Relaxed structures: Pnma Cr3C(001) on Fm-3m CaO(100)

2 cells of Cr3C(001) on 6 of CaO(100), with [010] along [011]; the film is strained by +3.4% and −2.0% in the plane and −1.0% along its normal. The learned potential PET-MAD placed the film on the substrate, for up to three pairs of terminations. DFT then relaxed up to 6 Å on each side of the interface, with the rest of the substrate held and the rest of the film rigid, and the same atoms of each slab alone.

The interface (24 C, 48 Ca, 72 Cr and 48 O atoms), relaxed in r2SCAN+rVV10:
192
Lattice="6.7783 0 0 0 10.1675 0 0 0 44.8" pbc="T T F"
Ca 1.696 1.692 6.576
Ca 5.085 1.692 6.576
O -0.001 3.386 6.607
O 3.389 3.386 6.607
Ca 1.696 5.081 6.576
Ca 5.085 5.081 6.576
O -0.001 6.775 6.607
O 3.389 6.775 6.607
Ca 1.696 8.47 6.576
Ca 5.085 8.47 6.576
O -0.001 10.165 6.607
O 3.389 10.165 6.607
Ca 0.001 3.388 8.942
Ca 3.39 3.388 8.942
Ca 0.001 6.777 8.942
Ca 3.39 6.777 8.942
Ca 0.001 10.166 8.942
Ca 3.39 10.166 8.942
O 1.694 1.694 8.952
O 5.083 1.694 8.952
O 1.694 5.084 8.952
O 5.083 5.084 8.952
O 1.694 8.473 8.952
O 5.083 8.473 8.952
O 0 0 11.334
O 3.389 0 11.334
Ca 1.695 1.695 11.334
Ca 5.084 1.695 11.334
O 0 3.389 11.334
O 3.389 3.389 11.334
Ca 1.695 5.084 11.334
Ca 5.084 5.084 11.334
O 0 6.778 11.334
O 3.389 6.778 11.334
Ca 1.695 8.473 11.334
Ca 5.084 8.473 11.334
Ca 0 0 13.73
Ca 3.389 0 13.73
O 1.695 1.695 13.73
O 5.084 1.695 13.73
Ca 0 3.389 13.73
Ca 3.389 3.389 13.73
O 1.695 5.084 13.73
O 5.084 5.084 13.73
Ca 0 6.778 13.73
Ca 3.389 6.778 13.73
O 1.695 8.473 13.73
O 5.084 8.473 13.73
O 0 0 16.127
O 3.389 0 16.127
Ca 1.695 1.695 16.127
Ca 5.084 1.695 16.127
O 0 3.389 16.127
O 3.389 3.389 16.127
Ca 1.695 5.084 16.127
Ca 5.084 5.084 16.127
O 0 6.778 16.127
O 3.389 6.778 16.127
Ca 1.695 8.473 16.127
Ca 5.084 8.473 16.127
Ca 0 0 18.523
Ca 3.389 0 18.523
O 1.695 1.695 18.523
O 5.084 1.695 18.523
Ca 0 3.389 18.523
Ca 3.389 3.389 18.523
O 1.695 5.084 18.523
O 5.084 5.084 18.523
Ca 0 6.778 18.523
Ca 3.389 6.778 18.523
O 1.695 8.473 18.523
O 5.084 8.473 18.523
Ca 1.687 1.685 20.873
Ca 5.072 1.696 20.885
O 3.378 3.378 20.87
O 6.771 3.387 20.864
Ca 1.702 5.082 20.894
Ca 5.062 5.094 20.855
O 0.041 6.783 20.92
O 6.731 10.153 20.928
O 3.342 6.801 20.957
Ca 5.077 8.447 20.982
Ca 1.693 8.477 20.966
O 3.42 10.149 20.974
O 5.064 5.072 23.024
O 1.664 1.714 23.081
Ca 6.742 3.395 23.208
Ca 6.745 0.113 23.324
Ca 3.369 3.38 23.254
Ca 6.762 6.621 23.303
Ca 3.332 0.133 23.41
O 5.105 1.797 23.434
O 1.655 4.975 23.441
Ca 3.434 6.668 23.497
O 5.199 8.334 23.477
O 1.609 8.555 23.47
Cr 5.25 2.108 25.427
Cr 1.474 4.69 25.42
Cr 5.479 8.143 25.44
Cr 1.409 8.755 25.358
Cr 3.674 4.096 26.134
Cr 3.537 9.361 26.1
Cr 5.811 4.98 26.247
Cr 1.146 1.002 26.389
Cr 3.494 1.621 26.431
Cr 0.935 6.483 26.408
Cr 5.813 10.109 26.401
Cr 3.594 6.516 26.48
C 1.943 2.996 26.591
C 2.219 7.989 26.95
C 5.697 6.83 27.043
C 5.81 1.718 27.347
Cr 0.188 3.37 27.479
Cr 0.196 8.355 27.764
Cr 2.283 4.7 27.868
Cr 4.441 8.273 27.892
Cr 2.241 9.788 27.857
Cr 4.538 3.2 27.956
Cr 2.289 2.236 28.549
Cr 4.51 5.772 28.461
Cr 4.432 0.712 28.577
Cr 0.205 0.774 28.641
Cr 0.086 5.863 28.56
Cr 2.291 7.238 28.739
C 5.746 9.348 29.033
C 5.822 4.234 29.07
C 2.35 0.492 29.646
C 2.341 5.49 29.712
Cr 5.75 2.5 30.041
Cr 1.013 3.984 29.99
Cr 3.632 3.998 30.04
Cr 5.74 7.601 30.044
Cr 1.022 9.092 30.035
Cr 3.623 9.085 30.033
Cr 3.631 1.473 30.833
Cr 3.631 6.557 30.833
Cr 1.042 1.433 30.859
Cr 5.696 5.06 30.86
Cr 1.042 6.516 30.859
Cr 5.696 10.144 30.86
C 2.312 2.985 31.222
C 2.312 8.068 31.222
C 5.743 1.734 31.869
C 5.743 6.818 31.869
Cr 0.233 3.289 32.23
Cr 2.367 4.742 32.232
Cr 0.233 8.373 32.23
Cr 2.367 9.826 32.232
Cr 4.423 3.245 32.257
Cr 4.423 8.329 32.257
Cr 4.423 0.704 33.047
Cr 4.423 5.787 33.047
Cr 0.232 0.747 33.074
Cr 2.363 2.199 33.073
Cr 0.232 5.83 33.074
Cr 2.363 7.282 33.073
C 5.731 4.274 33.456
C 5.731 9.358 33.456
C 2.338 0.447 34.057
C 2.338 5.53 34.057
Cr 5.729 2.497 34.442
Cr 1.033 3.988 34.43
Cr 3.646 3.988 34.448
Cr 5.729 7.581 34.442
Cr 1.033 9.072 34.43
Cr 3.646 9.072 34.448
Cr 1.03 1.393 35.311
Cr 3.652 1.394 35.307
Cr 5.73 5.081 35.32
Cr 1.03 6.477 35.311
Cr 3.652 6.478 35.307
Cr 5.73 10.165 35.32
C 2.333 2.955 35.532
C 2.333 8.038 35.532
C 5.728 1.774 36.324
C 5.728 6.858 36.324
Cr 0.274 3.29 36.638
Cr 4.406 3.288 36.644
Cr 0.274 8.374 36.638
Cr 4.406 8.371 36.644
Cr 2.338 4.666 36.716
Cr 2.338 9.75 36.716
Cr 0.355 0.689 37.441
Cr 4.326 0.686 37.441
Cr 2.342 2.261 37.382
C 5.731 4.439 37.422
Cr 0.355 5.773 37.441
Cr 4.326 5.77 37.441
Cr 2.342 7.345 37.382
C 5.731 9.523 37.422
C 2.341 0.645 38.235
C 2.341 5.728 38.235

The strained slab of Pnma Cr3C(001) alone (24 C and 72 Cr atoms), relaxed in r2SCAN+rVV10:
96
Lattice="6.7783 0 0 0 10.1675 0 0 0 25.92" pbc="T T F"
Cr 5.65 2.461 6.694
Cr 5.652 7.554 6.694
Cr 0.921 4.197 6.804
Cr 3.533 4.315 6.815
Cr 0.91 9.284 6.809
Cr 3.535 9.379 6.823
Cr 0.915 6.447 7.45
Cr 0.91 1.375 7.452
Cr 3.639 1.437 7.458
Cr 5.627 4.892 7.536
Cr 3.64 6.524 7.46
Cr 5.634 9.975 7.549
C 2.25 2.943 7.806
C 2.243 8.024 7.808
C 5.671 1.678 8.447
C 5.669 6.759 8.441
Cr 0.23 3.237 8.83
Cr 4.33 3.238 8.843
Cr 2.277 4.744 8.845
Cr 0.229 8.314 8.832
Cr 4.328 8.322 8.848
Cr 2.282 9.826 8.843
Cr 0.173 0.708 9.686
Cr 4.368 0.715 9.688
Cr 2.267 2.214 9.701
Cr 0.166 5.792 9.686
Cr 4.366 5.797 9.686
Cr 2.268 7.295 9.703
C 5.663 4.242 10.048
C 5.666 9.327 10.046
C 2.288 0.441 10.69
C 2.289 5.523 10.692
Cr 5.672 2.501 11.071
Cr 0.991 3.989 11.079
Cr 3.575 3.977 11.075
Cr 5.671 7.586 11.072
Cr 0.988 9.073 11.078
Cr 3.57 9.062 11.077
Cr 0.992 1.415 11.909
Cr 3.581 1.455 11.883
Cr 5.646 5.042 11.91
Cr 0.992 6.499 11.909
Cr 3.581 6.539 11.883
Cr 5.646 10.126 11.91
C 2.261 2.967 12.272
C 2.261 8.05 12.272
C 5.692 1.716 12.919
C 5.692 6.8 12.919
Cr 4.372 3.227 13.307
Cr 0.183 3.271 13.28
Cr 2.317 4.724 13.281
Cr 4.372 8.311 13.307
Cr 0.183 8.355 13.28
Cr 2.317 9.808 13.281
Cr 0.182 0.729 14.124
Cr 4.373 0.686 14.097
Cr 2.312 2.181 14.123
Cr 0.182 5.812 14.124
Cr 4.373 5.769 14.097
Cr 2.312 7.265 14.123
C 5.681 4.256 14.506
C 5.681 9.34 14.506
C 2.288 0.429 15.106
C 2.288 5.512 15.106
Cr 5.679 2.479 15.492
Cr 0.983 3.97 15.48
Cr 3.595 3.97 15.498
Cr 5.679 7.563 15.492
Cr 0.983 9.054 15.48
Cr 3.595 9.054 15.498
Cr 0.98 1.376 16.361
Cr 3.602 1.377 16.357
Cr 5.68 5.063 16.37
Cr 0.98 6.459 16.361
Cr 3.602 6.46 16.357
Cr 5.68 10.147 16.37
C 2.283 2.937 16.582
C 2.283 8.021 16.582
C 5.678 1.756 17.374
C 5.678 6.84 17.374
Cr 0.224 3.272 17.687
Cr 4.356 3.27 17.694
Cr 0.224 8.356 17.687
Cr 4.356 8.354 17.694
Cr 2.288 4.649 17.765
Cr 2.288 9.732 17.765
Cr 2.292 2.244 18.431
Cr 2.292 7.327 18.431
Cr 0.305 0.671 18.491
Cr 4.276 0.668 18.491
C 5.681 4.421 18.472
Cr 0.305 5.755 18.491
Cr 4.276 5.752 18.491
C 5.681 9.505 18.472
C 2.291 0.627 19.285
C 2.291 5.71 19.285

The interface (24 C, 48 Ca, 72 Cr and 48 O atoms), relaxed in r2SCAN+rVV10:
192
Lattice="6.7783 0 0 0 10.1675 0 0 0 44.8" pbc="T T F"
Ca 1.696 1.692 6.93
Ca 5.085 1.692 6.93
Ca 1.696 5.081 6.93
Ca 5.085 5.081 6.93
Ca 1.696 8.47 6.93
Ca 5.085 8.47 6.93
O -0.001 3.386 6.961
O 3.389 3.386 6.961
O -0.001 6.775 6.961
O 3.389 6.775 6.961
O -0.001 10.165 6.961
O 3.389 10.165 6.961
O 1.694 1.694 9.306
O 5.083 1.694 9.306
Ca 0.001 3.388 9.296
Ca 3.39 3.388 9.296
O 1.694 5.084 9.306
O 5.083 5.084 9.306
Ca 0.001 6.777 9.296
Ca 3.39 6.777 9.296
O 1.694 8.473 9.306
O 5.083 8.473 9.306
Ca 0.001 10.166 9.296
Ca 3.39 10.166 9.296
O 0 0 11.687
O 3.389 0 11.687
Ca 1.695 1.695 11.687
Ca 5.084 1.695 11.687
O 0 3.389 11.687
O 3.389 3.389 11.687
Ca 1.695 5.084 11.687
Ca 5.084 5.084 11.687
O 0 6.778 11.687
O 3.389 6.778 11.687
Ca 1.695 8.473 11.687
Ca 5.084 8.473 11.687
Ca 0 0 14.084
Ca 3.389 0 14.084
O 1.695 1.695 14.084
O 5.084 1.695 14.084
Ca 0 3.389 14.084
Ca 3.389 3.389 14.084
O 1.695 5.084 14.084
O 5.084 5.084 14.084
Ca 0 6.778 14.084
Ca 3.389 6.778 14.084
O 1.695 8.473 14.084
O 5.084 8.473 14.084
O 0 0 16.48
O 3.389 0 16.48
Ca 1.695 1.695 16.48
Ca 5.084 1.695 16.48
O 0 3.389 16.48
O 3.389 3.389 16.48
Ca 1.695 5.084 16.48
Ca 5.084 5.084 16.48
O 0 6.778 16.48
O 3.389 6.778 16.48
Ca 1.695 8.473 16.48
Ca 5.084 8.473 16.48
Ca 0 0 18.877
Ca 3.389 0 18.877
O 1.695 1.695 18.877
O 5.084 1.695 18.877
Ca 0 3.389 18.877
Ca 3.389 3.389 18.877
O 1.695 5.084 18.877
O 5.084 5.084 18.877
Ca 0 6.778 18.877
Ca 3.389 6.778 18.877
O 1.695 8.473 18.877
O 5.084 8.473 18.877
O 0.002 0.031 21.218
O 3.39 0.052 21.224
O 0.001 6.686 21.248
O 3.391 6.707 21.243
Ca 1.695 8.482 21.184
Ca 5.086 8.481 21.184
Ca 1.667 1.687 21.339
Ca 5.114 1.687 21.337
Ca 1.715 5.08 21.263
Ca 5.065 5.08 21.265
O 0.002 3.445 21.401
O 3.39 3.402 21.405
O 1.683 8.46 23.338
O 5.101 8.46 23.338
Ca 0.004 6.936 23.606
Ca 3.394 10.081 23.568
O 5.147 1.616 23.742
Ca 0.001 10.004 23.727
O 1.635 1.615 23.754
Ca 3.393 7.004 23.752
Ca 3.393 3.133 23.889
Ca 6.778 3.344 23.949
O 1.853 5.252 24.344
O 4.936 5.251 24.339
Cr 1.442 1.263 25.959
Cr 5.352 1.262 25.976
Cr 3.398 4.936 26.005
Cr 1.395 6.21 26.12
Cr 5.397 6.208 26.118
C 0.006 7.579 26.084
C 0.007 2.563 26.195
Cr 3.384 9.983 26.238
Cr 1.344 8.772 26.788
Cr 5.442 8.768 26.793
Cr 3.393 2.173 26.927
Cr 1.371 3.708 26.925
Cr 5.424 3.707 26.93
Cr 3.398 7.297 26.979
C 0.006 0.13 27.095
C 0.008 5.188 27.259
C 3.399 4.032 27.768
C 3.411 9.12 27.951
Cr 0.017 1.899 28.188
Cr 2.101 5.577 28.241
Cr 4.694 5.581 28.236
Cr 0.011 6.997 28.197
Cr 2.061 0.485 28.271
Cr 4.75 0.492 28.259
Cr 2.099 3.054 29.046
Cr 4.702 3.056 29.05
Cr 0.01 9.579 29.008
Cr 0.008 4.53 29.113
Cr 2.074 8.122 29.056
Cr 4.731 8.12 29.065
C 3.403 1.504 29.425
C 3.399 6.586 29.448
C 0.023 2.737 30.044
C 0.023 7.833 30.05
Cr 1.304 1.21 30.445
Cr 5.506 1.22 30.448
Cr 1.308 6.302 30.447
Cr 3.412 9.896 30.431
Cr 3.412 4.821 30.457
Cr 5.505 6.31 30.451
Cr 3.385 2.277 31.285
Cr 5.51 3.733 31.284
Cr 1.32 3.774 31.258
Cr 3.385 7.361 31.285
Cr 5.51 8.817 31.284
Cr 1.32 8.857 31.258
C 0.001 0.202 31.647
C 0.001 5.285 31.647
C 3.432 4.035 32.294
C 3.432 9.118 32.294
Cr 2.112 0.462 32.682
Cr 4.701 0.506 32.655
Cr 0.056 1.96 32.657
Cr 2.112 5.546 32.682
Cr 4.701 5.59 32.655
Cr 0.056 7.043 32.657
Cr 2.122 3.028 33.517
Cr 4.709 3.023 33.518
Cr 0.025 4.503 33.485
Cr 2.122 8.111 33.517
Cr 4.709 8.107 33.518
Cr 0.025 9.587 33.485
C 3.412 1.496 33.88
C 3.412 6.58 33.88
C 0.034 2.757 34.468
C 0.034 7.841 34.468
Cr 1.308 1.199 34.908
Cr 5.539 1.195 34.897
Cr 3.427 4.812 34.869
Cr 1.308 6.283 34.908
Cr 5.539 6.279 34.897
Cr 3.427 9.896 34.869
Cr 3.427 2.294 35.75
Cr 1.319 3.714 35.738
Cr 5.527 3.714 35.735
Cr 3.427 7.378 35.75
Cr 1.319 8.798 35.738
Cr 5.527 8.798 35.735
C 0.031 0.232 36.145
C 0.031 5.315 36.145
C 3.425 4.1 36.72
C 3.425 9.184 36.72
Cr 2.069 0.502 37.104
Cr 4.775 0.505 37.104
Cr 2.069 5.586 37.104
Cr 4.775 5.589 37.104
Cr 0.025 1.989 37.19
Cr 0.025 7.073 37.19
C 3.422 1.65 37.827
Cr 2.046 3.01 37.762
Cr 4.787 3.015 37.775
C 3.422 6.734 37.827
Cr 2.046 8.094 37.762
Cr 4.787 8.099 37.775
Cr 0.024 4.407 37.89
Cr 0.024 9.491 37.89

The strained slab of Pnma Cr3C(001) alone (24 C and 72 Cr atoms), relaxed in r2SCAN+rVV10:
96
Lattice="6.7783 0 0 0 10.1675 0 0 0 25.6" pbc="T T F"
C 0.021 2.51 6.903
Cr 3.41 4.791 6.903
C 0.022 7.593 6.903
Cr 3.41 9.875 6.903
Cr 1.425 1.169 6.995
Cr 5.397 1.168 6.993
Cr 1.425 6.252 6.995
Cr 5.397 6.251 6.993
Cr 1.346 3.673 7.654
Cr 5.475 3.671 7.656
Cr 1.346 8.756 7.654
Cr 5.475 8.755 7.656
Cr 3.411 2.137 7.776
Cr 3.411 7.221 7.776
C 0.021 0.075 8.06
C 0.021 5.159 8.061
C 3.413 3.995 8.663
C 3.413 9.079 8.663
Cr 0.023 1.904 9.039
Cr 0.023 6.988 9.039
Cr 2.09 0.455 9.065
Cr 4.731 0.459 9.062
Cr 2.091 5.539 9.065
Cr 4.731 5.543 9.062
Cr 2.106 3.015 9.89
Cr 4.716 3.016 9.895
Cr 0.019 4.487 9.918
Cr 2.106 8.098 9.89
Cr 4.716 8.1 9.895
Cr 0.019 9.571 9.918
C 3.41 1.472 10.259
C 3.41 6.556 10.259
C 0.034 2.711 10.892
C 0.034 7.795 10.892
Cr 1.321 1.188 11.279
Cr 5.513 1.198 11.281
Cr 3.422 4.796 11.284
Cr 1.321 6.272 11.279
Cr 5.513 6.281 11.282
Cr 3.422 9.879 11.284
Cr 3.395 2.251 12.114
Cr 1.33 3.747 12.087
Cr 5.52 3.707 12.114
Cr 3.395 7.335 12.114
Cr 1.33 8.831 12.087
Cr 5.52 8.791 12.114
C 0.011 0.175 12.477
C 0.011 5.259 12.477
C 3.442 4.008 13.124
C 3.442 9.092 13.124
Cr 2.122 0.436 13.511
Cr 4.71 0.48 13.485
Cr 0.066 1.933 13.486
Cr 2.122 5.519 13.511
Cr 4.71 5.564 13.485
Cr 0.066 7.017 13.486
Cr 2.132 3.001 14.347
Cr 4.719 2.997 14.348
Cr 0.035 4.477 14.315
Cr 2.132 8.085 14.347
Cr 4.719 8.081 14.348
Cr 0.035 9.56 14.315
C 3.422 1.47 14.71
C 3.422 6.554 14.71
C 0.044 2.73 15.298
C 0.044 7.814 15.298
Cr 1.317 1.173 15.738
Cr 5.549 1.169 15.727
Cr 3.437 4.786 15.698
Cr 1.317 6.256 15.738
Cr 5.549 6.253 15.727
Cr 3.437 9.869 15.698
Cr 3.437 2.268 16.579
Cr 1.329 3.688 16.568
Cr 5.537 3.688 16.565
Cr 3.437 7.352 16.579
Cr 1.329 8.771 16.568
Cr 5.537 8.771 16.565
C 0.041 0.205 16.975
C 0.041 5.289 16.975
C 3.435 4.074 17.55
C 3.435 9.158 17.55
Cr 2.079 0.476 17.934
Cr 4.785 0.479 17.933
Cr 2.079 5.56 17.934
Cr 4.785 5.563 17.933
Cr 0.035 1.963 18.02
Cr 0.035 7.046 18.02
Cr 2.056 2.984 18.591
Cr 4.797 2.989 18.604
Cr 2.056 8.068 18.591
Cr 4.797 8.072 18.604
C 3.432 1.624 18.657
Cr 0.034 4.381 18.72
C 3.432 6.708 18.657
Cr 0.034 9.465 18.72

The interface (24 C, 48 Ca, 72 Cr and 48 O atoms), relaxed in r2SCAN+rVV10:
192
Lattice="6.7783 0 0 0 10.1675 0 0 0 44.8" pbc="T T F"
Ca 1.696 1.692 6.792
Ca 5.085 1.692 6.792
O -0.001 3.386 6.823
O 3.389 3.386 6.823
Ca 1.696 5.081 6.792
Ca 5.085 5.081 6.792
O -0.001 6.775 6.823
O 3.389 6.775 6.823
Ca 1.696 8.47 6.792
Ca 5.085 8.47 6.792
O -0.001 10.165 6.823
O 3.389 10.165 6.823
O 1.694 1.694 9.168
O 5.083 1.694 9.168
Ca 0.001 3.388 9.158
Ca 3.39 3.388 9.158
O 1.694 5.084 9.168
O 5.083 5.084 9.168
Ca 0.001 6.777 9.158
Ca 3.39 6.777 9.158
O 1.694 8.473 9.168
O 5.083 8.473 9.168
Ca 0.001 10.166 9.158
Ca 3.39 10.166 9.158
O 0 0 11.55
O 3.389 0 11.55
Ca 1.695 1.695 11.55
Ca 5.084 1.695 11.55
O 0 3.389 11.55
O 3.389 3.389 11.55
Ca 1.695 5.084 11.55
Ca 5.084 5.084 11.55
O 0 6.778 11.55
O 3.389 6.778 11.55
Ca 1.695 8.473 11.55
Ca 5.084 8.473 11.55
Ca 0 0 13.946
Ca 3.389 0 13.946
O 1.695 1.695 13.946
O 5.084 1.695 13.946
Ca 0 3.389 13.946
Ca 3.389 3.389 13.946
O 1.695 5.084 13.946
O 5.084 5.084 13.946
Ca 0 6.778 13.946
Ca 3.389 6.778 13.946
O 1.695 8.473 13.946
O 5.084 8.473 13.946
O 0 0 16.343
O 3.389 0 16.343
Ca 1.695 1.695 16.343
Ca 5.084 1.695 16.343
O 0 3.389 16.343
O 3.389 3.389 16.343
Ca 1.695 5.084 16.343
Ca 5.084 5.084 16.343
O 0 6.778 16.343
O 3.389 6.778 16.343
Ca 1.695 8.473 16.343
Ca 5.084 8.473 16.343
Ca 0 0 18.739
Ca 3.389 0 18.739
O 1.695 1.695 18.739
O 5.084 1.695 18.739
Ca 0 3.389 18.739
Ca 3.389 3.389 18.739
O 1.695 5.084 18.739
O 5.084 5.084 18.739
Ca 0 6.778 18.739
Ca 3.389 6.778 18.739
O 1.695 8.473 18.739
O 5.084 8.473 18.739
O 3.413 0.05 21.148
O 6.758 0.064 21.136
Ca 1.701 5.069 21.113
Ca 5.119 5.085 21.096
O 0.041 6.751 21.109
O 3.369 6.755 21.073
Ca 1.677 8.51 21.089
Ca 5.107 8.508 21.087
Ca 1.691 1.689 21.157
Ca 5.101 1.687 21.153
O 0.025 3.373 21.199
O 3.395 3.379 21.183
O 5.146 5.127 23.326
O 1.645 8.523 23.278
O 5.083 8.458 23.32
Ca 3.438 6.851 23.373
O 1.765 1.795 23.529
Ca 6.76 6.839 23.505
Ca 3.539 3.485 23.571
Ca 3.391 10.014 23.618
Ca 6.739 3.504 23.766
O 1.833 5.021 23.78
Ca 6.732 9.986 23.821
O 4.981 1.686 23.967
C 1.763 1.662 24.903
Cr 2.139 5.288 25.642
C 2.396 7.075 25.684
Cr 4.704 1.895 25.953
C 5.853 3.388 26.246
Cr 2.386 0.562 26.335
Cr 0.488 2.042 26.344
Cr 4.326 7.137 26.32
C 5.822 8.449 26.303
Cr 0.507 7.137 26.441
Cr 2.572 2.977 26.812
Cr 4.434 4.511 26.864
Cr 0.346 4.612 26.927
Cr 4.475 9.631 27.035
Cr 2.424 8.305 27.103
Cr 0.333 9.647 27.096
C 5.774 0.984 27.416
C 5.725 6.027 27.368
C 2.414 4.783 27.765
C 2.407 10.021 28.233
Cr 3.724 1.375 28.379
Cr 5.757 2.81 28.352
Cr 1.176 6.371 28.447
Cr 3.687 6.378 28.366
Cr 5.787 7.836 28.386
Cr 1.092 1.357 28.454
Cr 3.637 3.891 29.145
Cr 1.158 3.885 29.155
Cr 5.789 5.343 29.197
Cr 5.781 0.29 29.274
Cr 1.083 8.937 29.27
Cr 3.737 8.947 29.268
C 2.429 2.333 29.634
C 2.434 7.407 29.631
C 5.824 3.604 30.204
C 5.816 8.648 30.228
Cr 2.436 0.558 30.59
Cr 0.331 2.084 30.608
Cr 4.514 2.093 30.612
Cr 0.33 7.108 30.593
Cr 4.511 7.116 30.598
Cr 2.433 5.65 30.651
Cr 0.34 4.611 31.424
Cr 0.34 9.695 31.424
Cr 2.405 3.114 31.451
Cr 4.53 4.571 31.451
Cr 2.405 8.198 31.451
Cr 4.53 9.654 31.451
C 5.799 1.039 31.813
C 5.799 6.123 31.813
C 2.452 4.872 32.461
C 2.452 9.956 32.461
Cr 1.132 1.299 32.848
Cr 3.721 1.344 32.822
Cr 5.854 2.797 32.823
Cr 1.132 6.383 32.848
Cr 3.721 6.427 32.822
Cr 5.854 7.88 32.823
Cr 5.828 0.263 33.657
Cr 1.133 3.868 33.683
Cr 3.738 3.867 33.675
Cr 5.828 5.347 33.657
Cr 1.133 8.952 33.683
Cr 3.738 8.951 33.675
C 2.426 2.33 34.025
C 2.426 7.414 34.025
C 5.812 3.618 34.643
C 5.812 8.702 34.643
Cr 2.454 0.569 35.031
Cr 2.454 5.653 35.031
Cr 0.324 2.043 35.089
Cr 4.577 2.037 35.066
Cr 0.324 7.127 35.089
Cr 4.577 7.12 35.066
Cr 2.456 3.146 35.883
Cr 0.337 4.568 35.921
Cr 4.53 4.59 35.948
Cr 2.456 8.23 35.883
Cr 0.337 9.652 35.921
Cr 4.53 9.674 35.948
C 5.812 1.078 36.341
C 5.812 6.162 36.341
C 2.551 4.924 36.931
C 2.551 10.008 36.931
Cr 1.093 1.26 37.207
Cr 3.749 1.502 37.225
Cr 1.093 6.343 37.207
Cr 3.749 6.586 37.225
Cr 5.853 2.817 37.394
Cr 5.853 7.901 37.394
Cr 1.236 3.579 37.798
Cr 1.236 8.662 37.798
Cr 3.956 3.816 37.969
Cr 3.956 8.9 37.969
Cr 5.85 0.15 38.057
Cr 5.85 5.234 38.057

The strained slab of Pnma Cr3C(001) alone (24 C and 72 Cr atoms), relaxed in r2SCAN+rVV10:
96
Lattice="6.7783 0 0 0 10.1675 0 0 0 25.6" pbc="T T F"
C 2.435 2.519 6.549
C 2.435 6.702 6.703
Cr 2.434 4.62 6.83
Cr 2.435 0.641 7.284
Cr 0.5 2.143 7.288
Cr 4.369 2.145 7.285
C 5.825 3.422 7.296
Cr 0.556 7.061 7.259
Cr 4.313 7.06 7.26
C 5.824 8.381 7.263
Cr 2.434 8.174 7.945
Cr 0.353 9.637 7.953
Cr 4.516 9.636 7.954
Cr 0.383 4.569 8.051
Cr 4.492 4.569 8.053
C 5.823 0.965 8.294
Cr 2.438 2.971 8.443
C 5.826 6.061 8.396
C 2.436 4.91 8.94
C 2.439 9.939 9.029
Cr 5.826 2.785 9.388
Cr 1.145 6.433 9.429
Cr 3.72 6.436 9.423
Cr 5.827 7.865 9.355
Cr 1.054 1.292 9.453
Cr 3.819 1.296 9.451
Cr 5.824 0.272 10.223
Cr 1.137 8.954 10.214
Cr 3.736 8.955 10.219
Cr 1.127 3.925 10.285
Cr 3.745 3.928 10.289
Cr 5.821 5.371 10.251
C 2.436 2.345 10.593
C 2.435 7.428 10.645
C 5.838 3.596 11.235
C 5.838 8.676 11.223
Cr 2.446 0.587 11.624
Cr 0.343 2.066 11.621
Cr 4.542 2.077 11.625
Cr 0.348 7.145 11.609
Cr 4.541 7.155 11.61
Cr 2.447 5.673 11.654
Cr 0.357 4.628 12.438
Cr 0.357 9.712 12.438
Cr 2.422 3.132 12.465
Cr 4.547 4.588 12.464
Cr 2.422 8.215 12.465
Cr 4.547 9.672 12.464
C 5.816 1.056 12.827
C 5.816 6.14 12.827
C 2.468 4.889 13.475
C 2.468 9.973 13.475
Cr 3.737 1.361 13.835
Cr 5.871 2.814 13.837
Cr 3.737 6.444 13.835
Cr 5.871 7.898 13.837
Cr 1.148 1.316 13.862
Cr 1.148 6.4 13.862
Cr 5.844 0.281 14.671
Cr 1.15 3.885 14.697
Cr 3.754 3.884 14.689
Cr 5.844 5.364 14.671
Cr 1.15 8.969 14.697
Cr 3.754 8.968 14.689
C 2.442 2.347 15.039
C 2.442 7.431 15.039
C 5.829 3.635 15.657
C 5.829 8.719 15.657
Cr 2.47 0.586 16.045
Cr 2.47 5.67 16.045
Cr 0.34 2.061 16.103
Cr 4.593 2.054 16.08
Cr 0.34 7.145 16.103
Cr 4.593 7.138 16.08
Cr 2.472 3.163 16.897
Cr 0.353 4.585 16.935
Cr 2.472 8.247 16.897
Cr 0.353 9.669 16.935
Cr 4.546 4.607 16.962
Cr 4.546 9.691 16.962
C 5.829 1.095 17.355
C 5.829 6.179 17.355
C 2.567 4.941 17.945
C 2.567 10.025 17.945
Cr 1.109 1.277 18.221
Cr 3.765 1.519 18.239
Cr 1.109 6.361 18.221
Cr 3.765 6.603 18.239
Cr 5.869 2.835 18.408
Cr 5.869 7.918 18.408
Cr 1.252 3.596 18.812
Cr 1.252 8.68 18.812
Cr 3.973 3.833 18.983
Cr 3.973 8.917 18.983
Cr 5.867 0.168 19.071
Cr 5.867 5.251 19.071
